Relaxed structures: In0.125Ga0.875As/In0.5Al0.5P on GaAs(001)

Each layer is strained to the substrate's lattice, and an alloy is one quasirandom cell.

A superlattice of the two layers (Al12As24Ga20In16P24), relaxed in r2SCAN:
96
Lattice="7.9917 0 0 0 7.9917 0 0 0 34.3125" pbc="T T T"
Ga 0.004 4.043 0.702
In 0.01 7.959 0.695
Ga 3.99 7.955 0.726
Ga 3.993 4.033 0.752
As 6.007 4.096 2.117
As 1.987 4.024 2.174
As 5.909 7.896 2.187
As 2.082 7.979 2.246
Ga 2.01 2.019 3.615
In 5.988 2.018 3.639
Ga 2.009 5.984 3.649
Ga 5.982 5.979 3.65
As 0.099 1.998 5.128
As 3.901 2.007 5.142
As 0.001 5.995 5.061
As 3.995 5.981 5.078
Ga 0.019 4.009 6.508
Ga 3.981 4.006 6.506
Ga 0.018 7.979 6.508
Ga 3.979 7.978 6.509
As 5.995 0.001 7.913
As 2.012 4.008 7.922
As 5.982 3.994 7.896
As 1.997 7.979 7.939
Ga 2.012 2.009 9.328
Ga 5.981 2.009 9.327
Ga 2.01 5.983 9.329
Ga 5.979 5.982 9.326
As 0.002 2.082 10.707
As 0.012 5.912 10.692
As 3.995 1.986 10.774
As 3.98 6.002 10.759
Ga 0.025 4.007 12.193
Ga 3.981 4.003 12.166
In 0.027 7.984 12.224
Ga 3.975 7.979 12.211
As 5.982 4.073 13.543
As 2.024 3.984 13.643
As 5.897 7.899 13.671
As 2.098 0.014 13.771
In 5.96 2.03 15.12
Ga 5.953 5.948 15.093
Ga 2.038 5.959 15.103
Ga 2.048 2.035 15.158
As 7.987 5.896 16.449
As 0.083 2.087 16.589
As 3.999 5.968 16.574
As 3.928 2.006 16.712
Al 0.001 4.035 18.021
Al 3.997 7.945 18.038
In 7.986 7.944 18.046
Al 3.995 4.029 18.056
P 1.991 4.028 19.316
P 5.999 4.094 19.358
P 2.111 7.968 19.428
P 5.877 7.891 19.472
Al 5.962 5.959 20.842
In 2.036 2.036 20.874
In 5.96 2.031 20.861
In 2.034 5.96 20.929
P 7.864 5.991 22.232
P 7.99 1.994 22.34
P 4.132 5.875 22.348
P 4.002 2.105 22.456
Al 4.033 4.024 23.815
In 7.947 4.027 23.818
In 4.035 7.955 23.812
In 7.946 7.954 23.814
P 2.104 4.111 25.177
P 5.877 3.996 25.299
P 1.995 7.885 25.29
P 5.991 0.002 25.411
In 2.034 2.034 26.647
Al 2.029 5.963 26.637
Al 5.961 5.965 26.645
Al 5.96 2.029 26.652
P 7.989 5.876 27.895
P 7.879 2.111 28.007
P 3.998 6 28.007
P 4.113 1.991 28.119
Al 4.028 4.027 29.353
Al 7.949 4.029 29.372
Al 4.033 7.96 29.391
In 7.946 7.957 29.357
P 2.007 3.989 30.583
P 2.089 0.015 30.707
P 5.97 4.117 30.73
P 5.893 7.882 30.855
In 2.039 2.046 32.197
In 5.954 2.042 32.208
In 2.035 5.956 32.156
Al 5.954 5.958 32.231
P 7.92 5.895 33.549
P 0.006 2.109 33.675
P 4.06 5.975 33.681
P 3.993 2.013 33.804
